Relaxed structures from a DFT study of these cases:
- the reaction O-H* + Ru(tmm)(CO)3 → O-Ru(CO)3(tmm·H)* (Ru(tmm)(CO)3 = tricarbonyl(trimethylenemethane)ruthenium) at a full inhibitor layer of butanethiol (bound by BuSH + OH* → C4H9S* + H2O; 2.7 per nm²), less one molecule per cell, on amorphous TiO2 with 4.1 OH per nm²
- the reaction Ru(tmm)(CO)3 → Ru(tmm)(CO)2* + CO (Ru(tmm)(CO)3 = tricarbonyl(trimethylenemethane)ruthenium) at a full inhibitor layer of butanethiol (bound by BuSH + OH* → C4H9S* + H2O; 2.7 per nm²), less one molecule per cell, on amorphous TiO2 with 4.1 OH per nm²
- tricarbonyl(trimethylenemethane)ruthenium adsorbed on a full inhibitor layer of butanethiol (bound by BuSH + OH* → C4H9S* + H2O; 2.7 per nm²) on amorphous TiO2 with 4.1 OH per nm²
- the reaction [C4H9S]* + Ru(tmm)(CO)3 → [C4H9S]Ru(tmm)(CO)2* + CO (Ru(tmm)(CO)3 = tricarbonyl(trimethylenemethane)ruthenium) at a full inhibitor layer of butanethiol (bound by BuSH + OH* → C4H9S* + H2O; 2.7 per nm²), less one molecule per cell, on amorphous TiO2 with 4.1 OH per nm²
- the reaction O-H* + Ru(tmm)(CO)3 → O-Ru(CO)3(tmm·H)* (Ru(tmm)(CO)3 = tricarbonyl(trimethylenemethane)ruthenium) at a full inhibitor layer of butanethiol (bound by BuSH + OH* → C4H9S* + H2O; 2.7 per nm²) on amorphous TiO2 with 4.1 OH per nm²
- the reaction Ru(tmm)(CO)3 → Ru(tmm)(CO)2* + CO (Ru(tmm)(CO)3 = tricarbonyl(trimethylenemethane)ruthenium) at a full inhibitor layer of butanethiol (bound by BuSH + OH* → C4H9S* + H2O; 2.7 per nm²) on amorphous TiO2 with 4.1 OH per nm²
- the reaction [C4H9S]* + Ru(tmm)(CO)3 → [C4H9S]Ru(tmm)(CO)2* + CO (Ru(tmm)(CO)3 = tricarbonyl(trimethylenemethane)ruthenium) at a full inhibitor layer of butanethiol (bound by BuSH + OH* → C4H9S* + H2O; 2.7 per nm²) on amorphous TiO2 with 4.1 OH per nm²
- tricarbonyl(trimethylenemethane)ruthenium adsorbed on a full inhibitor layer of butanethiol (bound by BuSH + OH* → C4H9S* + H2O; 2.7 per nm²), less one molecule per cell, on amorphous TiO2 with 4.1 OH per nm²

They can include metastable forms and reference structures, such as a clean host or a free molecule. Learned potentials proposed many of the starting structures, and made any amorphous part.

A slab (C16H38O71S4Ti36), relaxed in r2SCAN+rVV10 with the first 47 atoms held:
165
Lattice="13 0 0 -6.5 11.2583 0 0 0 30" pbc="T T F"
O 7.145 3.862 6
O -3.152 5.491 6.403
O 4.19 3.112 6.476
O 3.922 0.177 6.751
Ti 8.773 4.061 6.781
O -2.293 8.465 6.923
O 9.6 2.466 7.042
Ti 5.65 3.967 7.07
Ti -2.344 6.75 7.475
Ti 3.905 1.723 7.724
O 5.365 5.664 7.66
Ti -2.189 10.043 7.885
O -0.652 6.258 7.987
Ti 9.406 1.253 8.396
O 8.118 4.448 8.43
O 4.618 8.38 8.356
O 4.009 11.092 8.418
O 5.609 2.754 8.466
O 7.615 0.843 8.588
O 2.293 1.978 8.579
O -0.467 9.516 8.633
O -3.709 9.711 8.83
Ti 5.281 6.845 9.042
O 4.681 0.531 9.054
O -3.212 6.684 9.059
O 7.301 7.459 9.077
O 1.489 4.777 9.332
O 6.505 10.214 9.357
Ti 4.756 9.804 9.48
Ti 6.247 1.338 9.596
Ti 8.244 5.801 9.605
Ti 0.101 5.889 9.558
Ti -5.105 9.102 9.731
O 9.809 2.031 9.945
O 3.756 6.204 9.909
Ti 1.299 1.832 10.098
Ti 0.307 9.35 10.187
O 2.165 9.78 10.227
O -0.526 1.768 10.281
O 6.402 5.481 10.282
O 0.693 7.411 10.531
Ti 2.87 4.807 10.566
O -1.097 5.112 10.661
O 4.293 3.589 10.766
O 5.373 8.192 10.752
O -0.17 11.157 10.923
O 1.778 0.325 10.963
O 6.791 2.583 11.088
Ti 10.989 1.413 11.198
O 8.909 5.051 11.161
O 1.8 3.09 11.333
O -1.344 8.968 11.336
O 4.389 10.718 11.252
Ti 5.797 4.263 11.447
O -4.42 8.727 11.428
Ti -2.442 4.931 11.837
Ti 2.685 10.124 11.94
O 1.944 5.519 12.101
O 8.82 0.708 12.2
O 10.696 3.041 12.159
O 4.648 5.623 12.309
Ti 1.541 7.313 12.284
O 3.145 8.165 12.331
Ti -2.869 8.56 12.296
Ti 5.093 7.538 12.384
O 0.96 9.347 12.45
O -2.397 6.763 12.508
Ti 2.186 0.083 12.729
Ti 7.488 1.835 12.673
Ti -0.724 10.394 12.68
O -2.687 10.537 12.759
O 6.808 6.952 12.996
O 11.916 1.176 13.07
Ti 1.872 3.405 13.208
O 6.214 3.942 13.351
O 6.273 0.756 13.458
O 2.255 1.657 13.545
O 5.551 9.005 13.46
O -5.523 10.353 13.66
O -2.136 4.749 13.775
Ti -1.458 2.96 13.891
O 0.592 6.955 13.9
O 0.269 3.605 13.974
H 0.332 6.028 14.026
O -3.719 8.188 14.042
Ti 7.342 8.314 14.03
Ti 5.52 10.84 13.989
O 8.313 2.714 14.084
Ti 4.703 5.052 14.13
O 3.629 10.51 14.149
O 3.196 4.086 14.249
O -1.007 9.318 14.176
Ti -2.837 6.441 14.396
O 4.251 6.813 14.491
H 7.224 0.356 14.876
Ti 7.422 4.311 14.988
O 8.616 5.628 14.963
O 10.666 2.443 15.376
Ti -0.249 8.255 15.397
O 7.991 0.375 15.483
O -1.541 6.855 15.508
O 5.908 5.142 15.576
O 1.474 8.914 15.614
H 4.494 2.284 15.706
O 6.779 7.935 15.685
Ti 8.952 2 15.83
Ti 2.852 10.031 15.753
H 2.069 1.668 15.887
H -4.787 10.367 15.858
H -2.59 11.153 16.015
S 12.634 0.316 16.079
Ti 5.043 7.364 16.068
H 1.928 6.317 16.168
O 4.125 8.87 16.383
O 7.971 3.323 16.48
H 0.727 4.247 16.548
C -5.189 11.053 16.601
C 2.218 1.013 16.747
C 4.629 1.806 16.681
C 3.691 0.614 16.814
H 5.673 1.491 16.766
H -3.112 8.489 16.819
H 2.363 4.069 17.144
C 1.612 6.084 17.192
C 1.413 4.578 17.335
H 4.446 2.563 17.449
H 0.645 6.579 17.371
H 8.406 6.616 17.517
S -0.856 9.001 17.514
H -5.306 10.502 17.537
S 9.706 0.431 17.647
H 1.937 1.588 17.633
H 3.893 0.088 17.751
C -2.587 8.466 17.777
H 0.844 11.144 17.806
S 4.324 6.113 17.89
H -2.144 6.366 17.855
H 2.601 7.801 18.063
C 2.609 6.715 18.16
C -2.712 7.1 18.434
H -3.04 9.232 18.412
C 8.103 0.191 18.528
C 8.829 6.657 18.527
H 7.523 2.263 18.585
H 0.586 3.113 18.708
C 0.854 4.171 18.693
H 9.236 4.533 18.674
H -0.049 4.74 18.929
H 8.249 7.413 19.068
H 7.624 4.988 19.22
C 8.669 5.303 19.204
H 2.36 6.47 19.194
H 1.766 10.611 19.209
H 5.603 0.785 19.293
C 7.651 1.43 19.283
H -2.26 7.134 19.431
H 1.575 4.339 19.496
H 5.599 3.221 19.882
C 6.33 1.184 20.008
H 8.422 1.738 19.997
H 9.029 5.333 20.236
C 5.784 2.457 20.642
H 6.467 0.409 20.77
H 4.845 2.272 21.165
H 6.493 2.874 21.361

A slab (C23H44O74RuS4Ti36), relaxed in r2SCAN+rVV10 with the first 47 atoms held:
182
Lattice="13 0 0 -6.5 11.2583 0 0 0 32.5" pbc="T T F"
O 7.145 3.862 6
O -3.152 5.491 6.403
O 4.19 3.112 6.476
O 3.922 0.177 6.751
Ti 8.773 4.061 6.781
O -2.293 8.465 6.923
O 9.6 2.466 7.042
Ti 5.65 3.967 7.07
Ti -2.344 6.75 7.476
Ti 3.905 1.723 7.724
O 5.365 5.664 7.66
Ti -2.189 10.043 7.885
O -0.652 6.258 7.987
Ti 9.406 1.253 8.396
O 8.118 4.448 8.43
O 4.618 8.38 8.356
O 4.009 11.092 8.418
O 5.609 2.754 8.466
O 7.615 0.843 8.588
O 2.293 1.978 8.579
O -0.467 9.516 8.633
O -3.709 9.711 8.83
Ti 5.281 6.845 9.042
O 4.681 0.531 9.054
O -3.212 6.684 9.059
O 7.301 7.459 9.077
O 1.489 4.777 9.332
O 6.505 10.214 9.358
Ti 4.756 9.804 9.48
Ti 6.247 1.338 9.596
Ti 8.244 5.801 9.605
Ti 0.101 5.889 9.558
Ti -5.105 9.102 9.731
O 9.809 2.031 9.945
O 3.756 6.204 9.909
Ti 1.299 1.832 10.098
Ti 0.307 9.35 10.187
O 2.165 9.78 10.227
O -0.526 1.768 10.281
O 6.402 5.481 10.282
O 0.693 7.411 10.531
Ti 2.87 4.807 10.566
O -1.097 5.112 10.661
O 4.293 3.589 10.766
O 5.373 8.192 10.752
O -0.17 11.157 10.923
O 1.778 0.325 10.963
O 6.792 2.59 11.09
Ti 10.987 1.413 11.198
O 8.908 5.042 11.155
O 4.388 10.721 11.245
O 1.805 3.088 11.332
O -4.45 8.74 11.443
O -1.329 8.965 11.36
Ti 5.797 4.268 11.454
Ti -2.444 4.927 11.833
Ti 2.686 10.125 11.947
O 1.945 5.519 12.103
O 8.834 0.71 12.206
O 10.691 3.04 12.164
O 4.638 5.616 12.33
Ti 1.543 7.314 12.274
O 3.148 8.152 12.337
Ti -2.877 8.555 12.276
Ti 5.092 7.531 12.367
O -2.412 6.758 12.49
O 0.967 9.344 12.451
Ti 2.198 0.08 12.732
Ti 7.51 1.858 12.678
Ti -0.714 10.401 12.705
O -2.676 10.519 12.768
O 6.806 6.937 12.945
O 11.908 1.178 13.084
Ti 1.885 3.403 13.205
O 6.297 0.78 13.443
O 6.251 3.959 13.357
O 5.577 9.03 13.365
O 2.269 1.659 13.539
O -5.505 10.381 13.693
O -2.145 4.754 13.777
Ti -1.461 2.97 13.895
O 0.567 6.95 13.878
Ti 7.349 8.327 13.942
O 0.27 3.609 13.952
H 0.302 6.023 14.001
O -3.7 8.197 14.017
Ti 5.516 10.834 13.978
O 8.329 2.708 14.114
O 3.641 10.464 14.133
O 3.237 4.066 14.227
Ti 4.734 5.049 14.151
O -0.919 9.437 14.279
Ti -2.852 6.452 14.387
O 4.297 6.793 14.598
H 7.299 0.322 14.846
Ti 7.442 4.298 15.017
O 8.614 5.639 14.996
O 10.681 2.444 15.39
Ti -0.179 8.232 15.377
O 8.052 0.345 15.469
O -1.553 6.907 15.466
H 4.531 1.447 15.552
O 5.912 5.084 15.635
O 6.747 7.961 15.556
O 1.568 8.879 15.561
H 2.02 5.57 15.739
H 2.095 1.141 15.784
Ti 2.912 10.011 15.768
Ti 8.975 1.987 15.869
H -2.855 10.421 16.013
S 12.513 0.28 16.109
Ti 5.074 7.307 16.201
H -5.192 9.913 16.197
H 0.946 3.409 16.414
C 4.648 0.991 16.541
O 7.995 3.316 16.51
O 4.169 8.819 16.458
H 5.64 0.539 16.593
H 0.518 5.766 16.643
C 2.176 0.575 16.713
C 1.565 5.437 16.724
C -5.443 10.803 16.767
C -2.937 11.206 16.775
H 2.595 3.569 16.977
C 1.582 3.959 17.114
H 4.602 1.793 17.285
H 2.138 7.4 17.428
H -2.799 7.856 17.388
H 2.056 1.296 17.524
S -0.554 8.696 17.625
S 9.662 0.413 17.7
H -1.207 5.887 17.697
C 2.233 6.358 17.726
H -2.783 10.711 17.739
H -5.676 10.49 17.788
H 0.832 11.014 17.787
H 9.348 5.566 17.943
C 6.727 7.307 17.897
S 4.012 5.988 17.972
C -2.048 7.793 18.176
H 10.849 3.591 18.271
O 7.715 7.519 18.4
C 8.03 0.149 18.527
H 7.27 2.169 18.476
C 1.116 3.704 18.542
C -1.741 6.345 18.531
H 0.919 2.645 18.715
H 1.78 6.263 18.712
H 0.19 4.239 18.758
C -2.99 5.519 18.816
H 4.983 9.313 18.803
H -2.426 8.34 19.044
C 10.331 4.063 19.112
H 5.482 0.496 19.183
C 7.444 1.374 19.207
H 9.419 3.498 19.301
H 1.862 4.019 19.273
H 2.642 8.71 19.254
H 1.714 10.618 19.257
H -1.064 6.319 19.393
H 5.189 2.963 19.605
H 9.452 5.951 19.65
C 5.241 8.929 19.784
C 6.123 1.026 19.894
H 8.152 1.771 19.942
H -2.025 3.964 19.99
H 6.244 9.141 20.14
Ru 4.511 6.811 20.237
C 2.925 8.406 20.254
C 5.406 2.264 20.417
C 6.133 5.897 20.517
H 6.313 0.324 20.714
O 7.128 5.366 20.76
C 4.201 8.8 20.753
H 4.46 2.006 20.898
H 2.113 8.227 20.948
H 6.018 2.795 21.148
C 3.497 5.467 21.07
O 2.876 4.696 21.657
C 4.596 8.153 21.972
H 5.596 8.324 22.35
H 3.841 7.941 22.719

A slab (C22H44O73RuS4Ti36), relaxed in r2SCAN+rVV10 with the first 47 atoms held:
180
Lattice="13 0 0 -6.5 11.2583 0 0 0 32.5" pbc="T T F"
O 7.145 3.862 6
O -3.152 5.491 6.403
O 4.19 3.112 6.476
O 3.922 0.177 6.751
Ti 8.773 4.061 6.781
O -2.293 8.465 6.923
O 9.6 2.466 7.042
Ti 5.65 3.967 7.07
Ti -2.344 6.75 7.476
Ti 3.905 1.723 7.724
O 5.365 5.664 7.66
Ti -2.189 10.043 7.885
O -0.652 6.258 7.987
Ti 9.406 1.253 8.396
O 8.118 4.448 8.43
O 4.618 8.38 8.356
O 4.009 11.092 8.418
O 5.609 2.754 8.466
O 7.615 0.843 8.588
O 2.293 1.978 8.579
O -0.467 9.516 8.633
O -3.709 9.711 8.83
Ti 5.281 6.845 9.042
O 4.681 0.531 9.054
O -3.212 6.684 9.059
O 7.301 7.459 9.077
O 1.489 4.777 9.332
O 6.505 10.214 9.358
Ti 4.756 9.804 9.48
Ti 6.247 1.338 9.596
Ti 8.244 5.801 9.605
Ti 0.101 5.889 9.558
Ti -5.105 9.102 9.731
O 9.809 2.031 9.945
O 3.756 6.204 9.909
Ti 1.299 1.832 10.098
Ti 0.307 9.35 10.187
O 2.165 9.78 10.227
O -0.526 1.768 10.281
O 6.402 5.481 10.282
O 0.693 7.411 10.531
Ti 2.87 4.807 10.566
O -1.097 5.112 10.661
O 4.293 3.589 10.766
O 5.373 8.192 10.752
O -0.17 11.157 10.923
O 1.778 0.325 10.963
O 6.783 2.585 11.105
Ti 10.99 1.41 11.196
O 8.906 5.035 11.153
O 4.389 10.719 11.247
O 1.801 3.092 11.328
O -1.337 8.961 11.336
O -4.428 8.728 11.43
Ti 5.791 4.274 11.461
Ti -2.445 4.92 11.83
Ti 2.69 10.113 11.939
O 1.945 5.516 12.104
O 8.826 0.696 12.211
O 10.686 3.031 12.166
O 4.64 5.62 12.33
Ti 1.538 7.314 12.273
O 3.146 8.16 12.344
Ti -2.869 8.555 12.283
Ti 5.105 7.535 12.384
O 0.962 9.344 12.445
O -2.421 6.752 12.489
Ti 2.206 0.102 12.728
Ti 7.496 1.828 12.68
Ti -0.721 10.393 12.685
O -2.679 10.534 12.749
O 6.82 6.952 12.956
O 11.923 1.174 13.075
Ti 1.884 3.429 13.204
O 6.216 3.961 13.382
O 5.581 9.031 13.409
O 6.283 0.752 13.464
O 2.3 1.684 13.529
O -5.497 10.38 13.673
O -2.135 4.746 13.77
O 0.523 6.949 13.844
Ti -1.459 2.959 13.892
O 0.271 3.6 13.955
H 0.247 6.024 13.95
O -3.707 8.189 14.027
Ti 7.354 8.323 13.987
Ti 5.548 10.843 13.989
O 8.306 2.691 14.108
Ti 4.719 5.069 14.166
O -0.99 9.343 14.194
O 3.651 10.494 14.162
O 3.189 4.13 14.265
Ti -2.866 6.434 14.38
O 4.357 6.847 14.528
H 7.237 0.33 14.891
Ti 7.418 4.284 15.024
O 8.607 5.604 14.969
O 10.672 2.428 15.378
Ti -0.249 8.229 15.38
O 8.002 0.343 15.501
O -1.579 6.864 15.486
O 5.911 5.115 15.644
O 6.798 7.909 15.615
O 1.481 8.883 15.565
H 4.604 2.192 15.732
Ti 2.862 9.999 15.737
H 2.143 1.594 15.813
Ti 8.961 1.973 15.851
H 1.588 6.05 15.897
H -4.779 10.294 15.915
H -2.562 11.074 15.996
S 12.658 0.285 16.096
Ti 5.087 7.332 16.168
O 4.104 8.8 16.407
O 7.984 3.291 16.508
H 0.111 4.102 16.592
C -5.161 11.033 16.619
C 2.269 0.976 16.702
C 4.7 1.697 16.704
H 1.834 3.834 16.718
C 3.724 0.532 16.799
H 5.731 1.349 16.809
C 1.241 5.892 16.924
H 0.291 6.421 17.057
C 1.004 4.396 17.154
H -3.059 8.031 17.191
H 4.518 2.449 17.477
S -0.837 8.922 17.527
S 9.762 0.374 17.63
H 2.001 1.596 17.562
S 3.874 5.83 17.621
H -5.277 10.545 17.588
H 2.264 7.625 17.724
H 6.077 8.999 17.688
H -2.616 11.242 17.733
H -1.436 6.148 17.76
H 0.999 10.768 17.774
H 9.089 5.776 17.865
C 2.221 6.548 17.875
C -2.365 8.044 18.035
H -2.226 3.934 18.16
H 7.547 8.147 18.361
C -2.049 6.637 18.517
C 6.487 8.354 18.459
C 1.709 11.164 18.503
H 7.277 1.838 18.582
C 0.837 4.012 18.619
H 0.464 2.99 18.71
C -3.261 5.743 18.748
H -2.81 8.652 18.828
H 1.954 6.362 18.916
C 10.183 4.307 19.003
H 4.03 9.163 18.977
H 9.334 3.64 19.137
H 0.123 4.664 19.126
H 1.785 4.068 19.159
O 7.075 4.169 19.207
C 6.43 5.119 19.187
H 1.99 10.345 19.17
H 5.67 0.039 19.333
C 7.566 1.044 19.274
Ru 5.312 6.625 19.364
H -1.44 6.694 19.426
H 9.139 6.11 19.587
C 5.938 8.552 19.776
C 4.517 8.685 19.818
H -2.188 4.242 19.895
C 6.336 0.552 20.035
H 8.289 1.486 19.968
H 5.192 2.393 20.012
C 5.582 1.674 20.736
C 4.245 5.79 20.663
H 7.594 7.554 20.754
C 6.536 7.776 20.811
H 4.028 8.773 20.781
H 0.144 11.053 20.766
H 4.74 1.284 21.31
H 6.232 2.222 21.422
O 3.574 5.326 21.473
H 6.11 7.807 21.806

A slab (C19H36O75RuS3Ti36), relaxed in r2SCAN+rVV10 with the first 47 atoms held:
170
Lattice="13 0 0 -6.5 11.2583 0 0 0 30" pbc="T T F"
O 7.145 3.862 6
O -3.152 5.491 6.403
O 4.19 3.112 6.476
O 3.922 0.177 6.751
Ti 8.773 4.061 6.781
O -2.293 8.465 6.923
O 9.6 2.466 7.042
Ti 5.65 3.967 7.07
Ti -2.344 6.75 7.475
Ti 3.905 1.723 7.724
O 5.365 5.664 7.66
Ti -2.189 10.043 7.885
O -0.652 6.258 7.987
Ti 9.406 1.253 8.396
O 8.118 4.448 8.43
O 4.618 8.38 8.356
O 4.009 11.092 8.418
O 5.609 2.754 8.466
O 7.615 0.843 8.588
O 2.293 1.978 8.579
O -0.467 9.516 8.633
O -3.709 9.711 8.83
Ti 5.281 6.845 9.042
O 4.681 0.531 9.054
O -3.212 6.684 9.059
O 7.301 7.459 9.077
O 1.489 4.777 9.332
O 6.505 10.214 9.357
Ti 4.756 9.804 9.48
Ti 6.247 1.338 9.596
Ti 8.244 5.801 9.605
Ti 0.101 5.889 9.558
Ti -5.105 9.102 9.731
O 9.809 2.031 9.945
O 3.756 6.204 9.909
Ti 1.299 1.832 10.098
Ti 0.307 9.35 10.187
O 2.165 9.78 10.227
O -0.526 1.768 10.281
O 6.402 5.481 10.282
O 0.693 7.411 10.531
Ti 2.87 4.807 10.566
O -1.097 5.112 10.661
O 4.293 3.589 10.766
O 5.373 8.192 10.752
O -0.17 11.157 10.923
O 1.778 0.325 10.963
O 6.784 2.579 11.072
Ti 10.99 1.417 11.194
O 8.909 5.041 11.155
O 1.806 3.087 11.33
O -1.357 8.967 11.323
O 4.381 10.722 11.255
O -4.42 8.728 11.429
Ti 5.803 4.264 11.452
Ti -2.445 4.931 11.836
Ti 2.671 10.138 11.944
O 1.965 5.518 12.104
O 8.773 0.705 12.193
O 10.691 3.039 12.163
Ti 1.535 7.309 12.287
Ti -2.868 8.56 12.301
O 4.684 5.622 12.355
Ti 5.088 7.533 12.381
O 3.144 8.155 12.362
O 0.949 9.343 12.441
O -2.431 6.758 12.512
Ti 2.183 0.095 12.723
Ti 7.442 1.845 12.683
Ti -0.736 10.399 12.664
O -2.698 10.549 12.741
O 6.814 6.976 12.999
O 11.933 1.173 13.059
Ti 1.898 3.416 13.204
O 6.301 3.906 13.323
O 6.224 0.769 13.449
O 2.258 1.661 13.548
O 5.519 9.004 13.483
O -5.544 10.357 13.638
O -2.142 4.752 13.778
Ti -1.443 2.974 13.885
O 0.286 3.624 13.94
O 0.538 6.912 13.863
H 0.256 5.987 13.956
O -3.738 8.191 14.048
Ti 7.34 8.338 14.023
Ti 5.52 10.847 13.972
O 8.336 2.618 14.13
O -1.053 9.307 14.141
O 3.601 10.542 14.121
O 3.236 4.077 14.247
Ti 4.762 5.02 14.187
Ti -2.88 6.431 14.408
O 4.332 6.757 14.632
H 7.079 0.329 14.986
Ti 7.479 4.202 15.047
O 8.593 5.601 14.998
Ti -0.271 8.241 15.348
O 10.708 2.419 15.352
O -1.588 6.872 15.51
O 1.481 8.854 15.463
O 7.871 0.321 15.553
O 5.919 4.868 15.638
H 4.606 2.285 15.739
O 6.787 8.004 15.703
Ti 2.772 10.065 15.686
Ti 9.002 1.882 15.812
H -4.679 10.454 15.819
H 2.176 1.729 15.888
S 12.718 0.339 16.057
H 0.709 5.092 16.125
Ti 5.06 7.539 16.142
H -2.496 11.19 16.178
O 4.068 8.996 16.449
O 8.104 3.215 16.533
C -5.098 11.113 16.579
C 2.282 1.085 16.763
C 4.69 1.882 16.753
O 9.752 0.36 16.911
C 3.75 0.697 16.923
H 5.726 1.583 16.923
H -3.037 8.642 16.892
H 0.52 3.562 16.971
H 10.708 0.396 17.101
C 0.652 4.636 17.118
H 2.119 6.925 17.07
H 4.462 2.692 17.45
H 2.784 4.536 17.42
S -0.725 9.044 17.472
H -5.207 10.538 17.501
H 1.943 1.666 17.627
H -0.246 5.021 17.606
H 8.393 6.916 17.696
H -2.139 6.468 17.845
C -2.466 8.588 17.823
H 3.91 0.234 17.899
C 1.906 4.961 17.917
S 4.888 6.341 18.093
C 2.085 6.466 18.067
H 5.132 9.912 18.393
C -2.621 7.222 18.471
H -2.847 9.37 18.485
O 11.36 2.521 18.578
H 9.188 4.707 18.594
H 1.203 6.892 18.561
C 8.909 6.853 18.662
C 3.312 6.906 18.849
H 1.855 4.498 18.91
H 3.346 7.991 18.948
C 8.735 5.458 19.246
H 6.659 9.269 19.183
C 11.787 1.73 19.288
H 8.426 7.592 19.313
C 5.724 9.807 19.294
H 7.68 5.204 19.357
H -2.101 7.214 19.435
H 3.281 10.743 19.802
H 3.31 6.474 19.853
O 2.398 0.705 20.21
H 9.211 5.38 20.227
C 1.262 0.629 20.342
Ru 12.374 0.411 20.544
C 5.059 9.753 20.557
C 3.908 10.593 20.673
H 6.868 9.211 21.623
H 3.419 10.682 21.635
C 5.926 9.741 21.693
C -0.845 1.539 22.074
H 5.493 9.818 22.683
O -0.981 2.177 23.013

A slab (C19H36O75RuS3Ti36), relaxed in r2SCAN+rVV10 with the first 47 atoms held:
170
Lattice="13 0 0 -6.5 11.2583 0 0 0 30" pbc="T T F"
O 7.145 3.862 6
O -3.152 5.491 6.403
O 4.19 3.112 6.476
O 3.922 0.177 6.751
Ti 8.773 4.061 6.781
O -2.293 8.465 6.923
O 9.6 2.466 7.042
Ti 5.65 3.967 7.069
Ti -2.344 6.75 7.475
Ti 3.905 1.723 7.724
O 5.365 5.664 7.66
Ti -2.189 10.043 7.885
O -0.652 6.258 7.987
Ti 9.406 1.253 8.396
O 8.118 4.448 8.43
O 4.618 8.38 8.356
O 4.009 11.092 8.418
O 5.609 2.754 8.466
O 7.615 0.843 8.588
O 2.293 1.978 8.579
O -0.467 9.516 8.633
O -3.709 9.711 8.83
Ti 5.281 6.845 9.042
O 4.681 0.531 9.054
O -3.212 6.684 9.059
O 7.301 7.459 9.077
O 1.489 4.777 9.332
O 6.505 10.214 9.357
Ti 4.756 9.804 9.48
Ti 6.247 1.338 9.596
Ti 8.244 5.801 9.605
Ti 0.101 5.889 9.558
Ti -5.105 9.102 9.731
O 9.809 2.031 9.945
O 3.756 6.204 9.909
Ti 1.299 1.832 10.098
Ti 0.307 9.35 10.187
O 2.165 9.78 10.227
O -0.526 1.768 10.281
O 6.402 5.481 10.282
O 0.693 7.411 10.531
Ti 2.87 4.807 10.566
O -1.097 5.112 10.661
O 4.293 3.589 10.766
O 5.373 8.192 10.752
O -0.17 11.157 10.923
O 1.778 0.325 10.963
O 6.783 2.58 11.071
Ti 10.99 1.416 11.194
O 8.908 5.038 11.154
O 1.803 3.088 11.33
O -1.356 8.967 11.325
O 4.382 10.721 11.257
O -4.421 8.726 11.429
Ti 5.803 4.266 11.456
Ti -2.446 4.93 11.835
Ti 2.67 10.14 11.947
O 1.964 5.516 12.105
O 8.772 0.707 12.192
O 10.692 3.038 12.161
Ti 1.535 7.308 12.285
Ti -2.868 8.558 12.299
O 4.683 5.62 12.366
Ti 5.087 7.529 12.377
O 3.144 8.151 12.366
O 0.95 9.343 12.442
O -2.434 6.756 12.511
Ti 2.183 0.094 12.721
Ti 7.441 1.851 12.683
Ti -0.737 10.399 12.664
O -2.698 10.547 12.741
O 6.815 6.973 12.995
O 11.93 1.172 13.063
Ti 1.894 3.42 13.205
O 6.312 3.906 13.321
O 6.22 0.774 13.444
O 2.254 1.664 13.541
O 5.514 8.996 13.482
O -5.549 10.356 13.628
O -2.153 4.747 13.779
O 0.524 6.91 13.85
Ti -1.445 2.972 13.886
O 0.282 3.624 13.947
H 0.242 5.985 13.944
O -3.737 8.193 14.045
Ti 7.341 8.339 14.013
Ti 5.513 10.838 13.967
O 8.343 2.615 14.133
O -1.048 9.313 14.145
O 3.596 10.534 14.113
O 3.234 4.075 14.247
Ti 4.763 5.016 14.202
Ti -2.888 6.428 14.407
O 4.343 6.744 14.669
H 7.082 0.333 14.958
O 8.584 5.604 15.006
Ti 7.483 4.192 15.052
Ti -0.272 8.234 15.345
O 10.718 2.415 15.361
O 7.87 0.316 15.532
O -1.595 6.868 15.505
O 1.485 8.833 15.465
O 5.914 4.82 15.652
O 6.797 8.014 15.696
Ti 2.765 10.057 15.683
H 2.199 1.672 15.833
Ti 9.007 1.871 15.812
H 4.607 2.252 15.763
H -4.665 10.43 15.811
S 12.712 0.285 16.066
H 0.964 5.321 16.073
Ti 5.074 7.569 16.16
H -2.468 11.172 16.324
O 8.123 3.209 16.539
O 4.073 9.017 16.461
C -5.09 11.085 16.571
C 2.266 1.075 16.744
C 4.659 1.908 16.8
H -3.029 8.652 16.844
O 9.721 0.345 16.909
H 0.634 3.794 16.874
C 3.729 0.721 17.002
H 5.693 1.636 17.022
C 0.787 4.86 17.05
H 10.65 0.353 17.198
H 2.21 7.119 17.194
H 4.394 2.751 17.442
H 2.873 4.685 17.541
H -0.141 5.277 17.452
S -0.724 9.03 17.468
H -5.179 10.507 17.494
H 1.875 1.693 17.557
H 8.328 6.996 17.699
C -2.478 8.607 17.787
H -0.869 2.287 17.89
H -2.218 6.478 17.854
H 3.846 0.327 18.016
C 1.968 5.129 17.968
S 4.979 6.413 18.138
C 2.181 6.622 18.172
H -2.859 9.409 18.424
H -2.013 3.604 18.467
C -2.674 7.262 18.464
C -1.526 2.657 18.667
H 8.984 4.797 18.655
H 1.316 7.047 18.696
C 8.843 6.956 18.666
H 1.813 4.646 18.94
C 3.433 6.995 18.947
H 12.282 0.156 19.127
H 3.502 8.075 19.081
C 8.622 5.595 19.309
H 8.388 7.738 19.285
H -2.153 7.258 19.427
C 10.828 1.718 19.534
H 7.563 5.407 19.493
C 11.612 0.569 19.873
H 3.439 6.526 19.933
O 2.284 2.059 20.097
C 1.179 2.258 20.325
H 9.154 5.527 20.262
H 9.567 3.224 20.451
C 10.092 2.292 20.614
H 4.725 11.128 20.604
Ru -0.671 2.512 20.734
C -0.586 4.403 21.013
O -0.545 5.541 21.127
H 9.684 1.635 21.371
C -0.531 1.971 22.565
O -0.488 1.632 23.656
